Relaxed structures: P-3m1 Ta2C(10-10) on Pnma SrCaGe(100)

3 cells of Ta2C(10-10) on 1 of SrCaGe(100), with [0001] along [010]; the film is strained by −0.2% and −2.1% in the plane and +0.7% along its normal. The learned potential PET-MAD placed the film on the substrate, for up to three pairs of terminations. DFT then relaxed up to 6 Å on each side of the interface, with the rest of the substrate held and the rest of the film rigid, and the same atoms of each slab alone.

The interface (15 C, 12 Ca, 12 Ge, 12 Sr and 30 Ta atoms), relaxed in r2SCAN+rVV10:
81
Lattice="4.9227 0 0 0 9.1155 0 0 0 50.4" pbc="T T F"
Sr 1.231 7.435 6.827
Ca 1.227 3.66 7.47
Ge 3.691 5.596 8.052
Ge 1.231 0.964 8.668
Ca 3.695 8.568 9.233
Sr 3.694 2.925 10.188
Sr 1.232 6.218 10.57
Ca 1.23 0.674 11.65
Ge 3.692 8.149 12.276
Ge 1.231 3.591 12.548
Ca 3.692 5.234 13.239
Sr 3.692 1.632 14.26
Sr 1.231 7.484 14.608
Ca 1.231 3.881 15.629
Ge 3.692 5.525 16.32
Ge 1.231 0.967 16.593
Ca 3.692 8.439 17.284
Sr 3.692 2.926 18.305
Sr 1.231 6.189 18.653
Ca 1.231 0.677 19.674
Ge 3.692 8.149 20.365
Ge 1.231 3.591 20.637
Ca 3.692 5.234 21.328
Sr 3.692 1.632 22.349
Sr 1.231 7.484 22.698
Ca 1.231 3.881 23.718
Ge 3.692 5.525 24.409
Ge 1.231 0.967 24.682
Ca 3.698 8.408 25.353
Sr 3.693 2.929 26.298
Sr 1.302 6.142 26.941
Ca 1.213 0.574 27.8
Ge 3.64 8.218 28.336
Ge 1.232 3.579 28.842
Ca 3.9 5.759 29.675
Sr 3.707 1.892 29.784
Ta 1.609 7.877 31.085
Ta 1.494 4.762 31.259
Ta 1.354 1.767 31.451
C 2.753 6.33 31.941
C 2.732 0.247 31.998
C 2.721 3.256 32.045
Ta 4.019 7.844 32.808
Ta 4.003 4.763 32.856
Ta 3.947 1.732 32.994
Ta 1.512 0.2 33.926
Ta 1.506 3.277 33.95
Ta 1.546 6.319 33.866
C 2.82 4.801 34.746
C 2.844 7.815 34.728
C 2.789 1.74 34.795
Ta 4.082 6.304 35.625
Ta 4.073 0.213 35.655
Ta 4.07 3.274 35.664
Ta 1.588 1.752 36.593
Ta 1.588 4.791 36.593
Ta 1.588 7.829 36.593
C 2.845 0.222 37.497
C 2.845 3.26 37.497
C 2.845 6.299 37.497
Ta 4.106 1.727 38.4
Ta 4.106 4.766 38.4
Ta 4.106 7.804 38.4
Ta 1.602 0.216 39.332
Ta 1.602 3.255 39.332
Ta 1.602 6.293 39.332
C 2.852 1.733 40.232
C 2.852 4.771 40.232
C 2.852 7.81 40.232
Ta 4.161 0.21 41.048
Ta 4.161 3.249 41.048
Ta 4.161 6.287 41.048
Ta 1.691 1.731 42.088
Ta 1.691 4.769 42.088
Ta 1.691 7.808 42.088
C 2.951 0.21 42.989
C 2.951 3.249 42.989
C 2.951 6.287 42.989
Ta 4.199 1.728 43.593
Ta 4.199 4.766 43.593
Ta 4.199 7.805 43.593

The slab of Pnma SrCaGe(100) alone (12 Ca, 12 Ge and 12 Sr atoms), relaxed in r2SCAN+rVV10:
36
Lattice="4.9227 0 0 0 9.1155 0 0 0 38.4" pbc="T T F"
Sr 1.231 7.435 7.544
Ca 1.227 3.66 8.186
Ge 3.691 5.596 8.769
Ge 1.231 0.964 9.384
Ca 3.695 8.568 9.949
Sr 3.694 2.925 10.904
Sr 1.232 6.218 11.287
Ca 1.23 0.674 12.367
Ge 3.692 8.149 12.992
Ge 1.231 3.591 13.265
Ca 3.692 5.234 13.956
Sr 3.692 1.632 14.977
Sr 1.231 7.484 15.325
Ca 1.231 3.881 16.346
Ge 3.692 5.525 17.037
Ge 1.231 0.967 17.309
Ca 3.692 8.439 18
Sr 3.692 2.926 19.021
Sr 1.231 6.189 19.37
Ca 1.231 0.677 20.39
Ge 3.692 8.149 21.081
Ge 1.231 3.591 21.354
Ca 3.692 5.234 22.045
Sr 3.692 1.632 23.066
Sr 1.231 7.484 23.414
Ca 1.231 3.881 24.435
Ge 3.692 5.525 25.126
Ge 1.231 0.967 25.398
Ca 3.692 8.423 26.059
Sr 3.692 2.896 27.105
Sr 1.23 6.167 27.526
Ca 1.23 0.545 28.485
Ge 3.691 8.164 29.043
Ge 1.23 3.531 29.618
Ca 3.691 5.486 30.267
Sr 3.69 1.724 30.872

The strained slab of P-3m1 Ta2C(10-10) alone (15 C and 30 Ta atoms), relaxed in r2SCAN+rVV10:
45
Lattice="4.9227 0 0 0 9.1155 0 0 0 25.6" pbc="T T F"
Ta 1.412 1.778 6.656
Ta 1.412 4.816 6.657
Ta 1.413 7.855 6.656
C 2.695 0.258 7.28
C 2.694 3.297 7.279
C 2.694 6.335 7.279
Ta 3.93 1.778 8.178
Ta 3.929 4.816 8.179
Ta 3.93 7.854 8.178
Ta 1.479 0.259 9.223
Ta 1.478 3.297 9.223
Ta 1.478 6.336 9.223
C 2.781 1.777 10.067
C 2.78 4.815 10.067
C 2.781 7.854 10.067
Ta 4.038 0.255 10.945
Ta 4.038 3.294 10.946
Ta 4.038 6.332 10.946
Ta 1.549 1.782 11.896
Ta 1.549 4.821 11.896
Ta 1.549 7.859 11.896
C 2.807 0.252 12.8
C 2.807 3.291 12.8
C 2.807 6.329 12.8
Ta 4.068 1.757 13.702
Ta 4.068 4.796 13.702
Ta 4.068 7.834 13.702
Ta 1.564 0.246 14.635
Ta 1.564 3.285 14.635
Ta 1.564 6.323 14.635
C 2.813 1.763 15.535
C 2.813 4.801 15.535
C 2.813 7.84 15.535
Ta 4.123 0.24 16.351
Ta 4.123 3.279 16.351
Ta 4.123 6.317 16.351
Ta 1.653 1.761 17.391
Ta 1.653 4.799 17.391
Ta 1.653 7.838 17.391
C 2.912 0.24 18.292
C 2.912 3.279 18.292
C 2.912 6.317 18.292
Ta 4.161 1.758 18.896
Ta 4.161 4.796 18.896
Ta 4.161 7.835 18.896

The interface (15 C, 12 Ca, 12 Ge, 12 Sr and 30 Ta atoms), relaxed in r2SCAN+rVV10:
81
Lattice="4.9227 0 0 0 9.1155 0 0 0 50.4" pbc="T T F"
Sr 1.231 7.435 6.553
Ca 1.227 3.66 7.195
Ge 3.691 5.596 7.778
Ge 1.231 0.964 8.393
Ca 3.695 8.568 8.958
Sr 3.694 2.925 9.914
Sr 1.232 6.218 10.296
Ca 1.23 0.674 11.376
Ge 3.692 8.149 12.001
Ge 1.231 3.591 12.274
Ca 3.692 5.234 12.965
Sr 3.692 1.632 13.986
Sr 1.231 7.484 14.334
Ca 1.231 3.881 15.355
Ge 3.692 5.525 16.046
Ge 1.231 0.967 16.318
Ca 3.692 8.439 17.01
Sr 3.692 2.926 18.03
Sr 1.231 6.189 18.379
Ca 1.231 0.677 19.399
Ge 3.692 8.149 20.09
Ge 1.231 3.591 20.363
Ca 3.692 5.234 21.054
Sr 3.692 1.632 22.075
Sr 1.231 7.484 22.423
Ca 1.231 3.881 23.444
Ge 3.692 5.525 24.135
Ge 1.231 0.967 24.407
Ca 3.707 8.375 24.967
Sr 3.671 2.431 26.036
Sr 1.296 6.44 26.718
Ge 3.648 8.664 27.853
Ca 1.154 0.028 29.355
Ge 1.513 4.719 29.756
Sr 3.941 2.739 29.854
Ca 3.963 6.502 30.005
C 0.329 4.652 31.326
C 0.589 1.551 31.443
C 0.557 7.744 31.464
Ta 1.607 3.114 32.225
Ta 1.607 6.193 32.23
Ta 1.649 0.091 32.402
Ta 4.101 4.649 33.024
Ta 4.104 1.616 33.099
Ta 4.102 7.683 33.102
C 0.403 3.136 34.017
C 0.4 6.16 34.022
C 0.387 0.092 34.078
Ta 1.668 4.648 34.941
Ta 1.686 1.622 34.965
Ta 1.682 7.673 34.968
Ta 4.107 3.139 35.84
Ta 4.105 6.163 35.842
Ta 4.103 0.093 35.864
C 0.437 1.611 36.758
C 0.437 4.649 36.758
C 0.437 7.688 36.758
Ta 1.698 0.078 37.661
Ta 1.698 3.116 37.661
Ta 1.698 6.155 37.661
Ta 4.102 1.622 38.562
Ta 4.102 4.661 38.562
Ta 4.102 7.699 38.562
C 0.443 0.095 39.469
C 0.443 3.134 39.469
C 0.443 6.172 39.469
Ta 1.699 1.61 40.34
Ta 1.699 4.649 40.34
Ta 1.699 7.687 40.34
Ta 4.139 0.093 41.301
Ta 4.139 3.132 41.301
Ta 4.139 6.17 41.301
C 0.505 1.613 42.168
C 0.505 4.651 42.168
C 0.505 7.69 42.168
Ta 1.786 0.093 43.049
Ta 1.786 3.131 43.049
Ta 1.786 6.17 43.049
Ta 4.177 1.613 43.882
Ta 4.177 4.651 43.882
Ta 4.177 7.689 43.882

The strained slab of P-3m1 Ta2C(10-10) alone (15 C and 30 Ta atoms), relaxed in r2SCAN+rVV10:
45
Lattice="4.9227 0 0 0 9.1155 0 0 0 25.6" pbc="T T F"
C 0.38 1.6 6.603
C 0.38 4.638 6.603
C 0.38 7.677 6.603
Ta 1.52 0.08 7.299
Ta 1.52 3.119 7.299
Ta 1.52 6.157 7.299
Ta 4.044 1.6 8.207
Ta 4.044 4.638 8.207
Ta 4.044 7.677 8.207
C 0.353 0.08 9.13
C 0.353 3.119 9.13
C 0.353 6.157 9.13
Ta 1.631 1.599 10.043
Ta 1.63 4.638 10.043
Ta 1.631 7.676 10.043
Ta 4.062 0.083 10.96
Ta 4.062 3.122 10.96
Ta 4.062 6.16 10.96
C 0.406 1.601 11.856
C 0.406 4.639 11.856
C 0.406 7.678 11.856
Ta 1.667 0.068 12.759
Ta 1.667 3.106 12.759
Ta 1.667 6.145 12.759
Ta 4.071 1.612 13.66
Ta 4.071 4.651 13.66
Ta 4.071 7.689 13.66
C 0.412 0.085 14.567
C 0.412 3.124 14.567
C 0.412 6.162 14.567
Ta 1.668 1.601 15.438
Ta 1.668 4.639 15.438
Ta 1.668 7.678 15.438
Ta 4.108 0.084 16.399
Ta 4.108 3.122 16.399
Ta 4.108 6.161 16.399
C 0.474 1.603 17.266
C 0.474 4.641 17.266
C 0.474 7.68 17.266
Ta 1.755 0.083 18.147
Ta 1.755 3.121 18.147
Ta 1.755 6.16 18.147
Ta 4.146 1.603 18.98
Ta 4.146 4.641 18.98
Ta 4.146 7.68 18.98

The interface (15 C, 12 Ca, 12 Ge, 12 Sr and 30 Ta atoms), relaxed in r2SCAN+rVV10:
81
Lattice="4.9227 0 0 0 9.1155 0 0 0 51.2" pbc="T T F"
Sr 1.231 7.435 6.805
Ca 1.227 3.66 7.447
Ge 3.691 5.596 8.03
Ge 1.231 0.964 8.645
Ca 3.695 8.568 9.21
Sr 3.694 2.925 10.165
Sr 1.232 6.218 10.548
Ca 1.23 0.674 11.628
Ge 3.692 8.149 12.253
Ge 1.231 3.591 12.526
Ca 3.692 5.234 13.217
Sr 3.692 1.632 14.237
Sr 1.231 7.484 14.586
Ca 1.231 3.881 15.606
Ge 3.692 5.525 16.297
Ge 1.231 0.967 16.57
Ca 3.692 8.439 17.261
Sr 3.692 2.926 18.282
Sr 1.231 6.189 18.63
Ca 1.231 0.677 19.651
Ge 3.692 8.149 20.342
Ge 1.231 3.591 20.614
Ca 3.692 5.234 21.306
Sr 3.692 1.632 22.326
Sr 1.231 7.484 22.675
Ca 1.231 3.881 23.695
Ge 3.692 5.525 24.387
Ge 1.231 0.967 24.659
Ca 3.699 8.37 25.253
Sr 3.691 2.819 26.24
Sr 1.241 6.034 26.986
Ca 1.249 0.441 27.822
Ge 3.72 8.06 28.085
Ge 1.253 3.616 29.586
Sr 3.701 1.492 29.921
Ca 3.677 5.775 29.882
Ta 1.213 2.006 32.036
Ta 1.205 5.024 31.982
Ta 1.22 8.106 31.999
Ta 3.576 3.533 32.938
Ta 3.571 6.559 32.934
Ta 3.565 0.486 32.962
C 4.882 2.011 33.789
C 4.894 5.042 33.767
C 4.901 8.079 33.76
Ta 1.248 0.48 34.677
Ta 1.247 3.526 34.68
Ta 1.252 6.562 34.661
Ta 3.693 2.009 35.622
Ta 3.693 5.047 35.613
Ta 3.703 8.081 35.613
C 0.034 0.485 36.505
C 0.034 3.525 36.505
C 0.038 6.561 36.501
Ta 1.3 1.997 37.404
Ta 1.3 5.036 37.404
Ta 1.3 8.074 37.404
Ta 3.704 0.503 38.304
Ta 3.704 3.542 38.304
Ta 3.704 6.58 38.304
C 0.039 2.011 39.208
C 0.039 5.05 39.208
C 0.039 8.088 39.208
Ta 1.304 0.489 40.106
Ta 1.304 3.527 40.106
Ta 1.304 6.566 40.106
Ta 3.712 2.01 40.981
Ta 3.712 5.049 40.981
Ta 3.712 8.087 40.981
C 0.054 0.49 41.921
C 0.054 3.529 41.921
C 0.054 6.567 41.921
Ta 1.293 2.006 42.856
Ta 1.293 5.045 42.856
Ta 1.293 8.083 42.856
Ta 3.796 0.489 43.722
Ta 3.796 3.528 43.722
Ta 3.796 6.566 43.722
C 4.91 2.008 44.442
C 4.91 5.046 44.442
C 4.91 8.085 44.442

The strained slab of P-3m1 Ta2C(10-10) alone (15 C and 30 Ta atoms), relaxed in r2SCAN+rVV10:
45
Lattice="4.9227 0 0 0 9.1155 0 0 0 25.6" pbc="T T F"
Ta 1.238 1.994 6.608
Ta 1.238 5.033 6.608
Ta 1.238 8.071 6.608
Ta 3.597 0.476 7.445
Ta 3.597 3.514 7.445
Ta 3.597 6.553 7.445
C 4.901 1.995 8.314
C 4.901 5.033 8.314
C 4.901 8.072 8.314
Ta 1.266 0.475 9.221
Ta 1.266 3.514 9.221
Ta 1.266 6.552 9.221
Ta 3.71 1.997 10.142
Ta 3.71 5.036 10.141
Ta 3.71 8.074 10.141
C 0.043 0.476 11.045
C 0.043 3.514 11.045
C 0.043 6.553 11.045
Ta 1.307 1.988 11.943
Ta 1.307 5.027 11.943
Ta 1.307 8.065 11.943
Ta 3.711 0.494 12.843
Ta 3.711 3.533 12.843
Ta 3.711 6.571 12.843
C 0.046 2.002 13.747
C 0.046 5.041 13.747
C 0.046 8.079 13.747
Ta 1.311 0.479 14.645
Ta 1.311 3.518 14.645
Ta 1.311 6.556 14.645
Ta 3.719 2.001 15.52
Ta 3.719 5.039 15.52
Ta 3.719 8.078 15.52
C 0.061 0.481 16.46
C 0.061 3.519 16.46
C 0.061 6.558 16.46
Ta 1.3 1.997 17.395
Ta 1.3 5.036 17.395
Ta 1.3 8.074 17.395
Ta 3.803 0.48 18.261
Ta 3.803 3.519 18.261
Ta 3.803 6.557 18.261
C 4.917 1.998 18.981
C 4.917 5.037 18.981
C 4.917 8.075 18.981
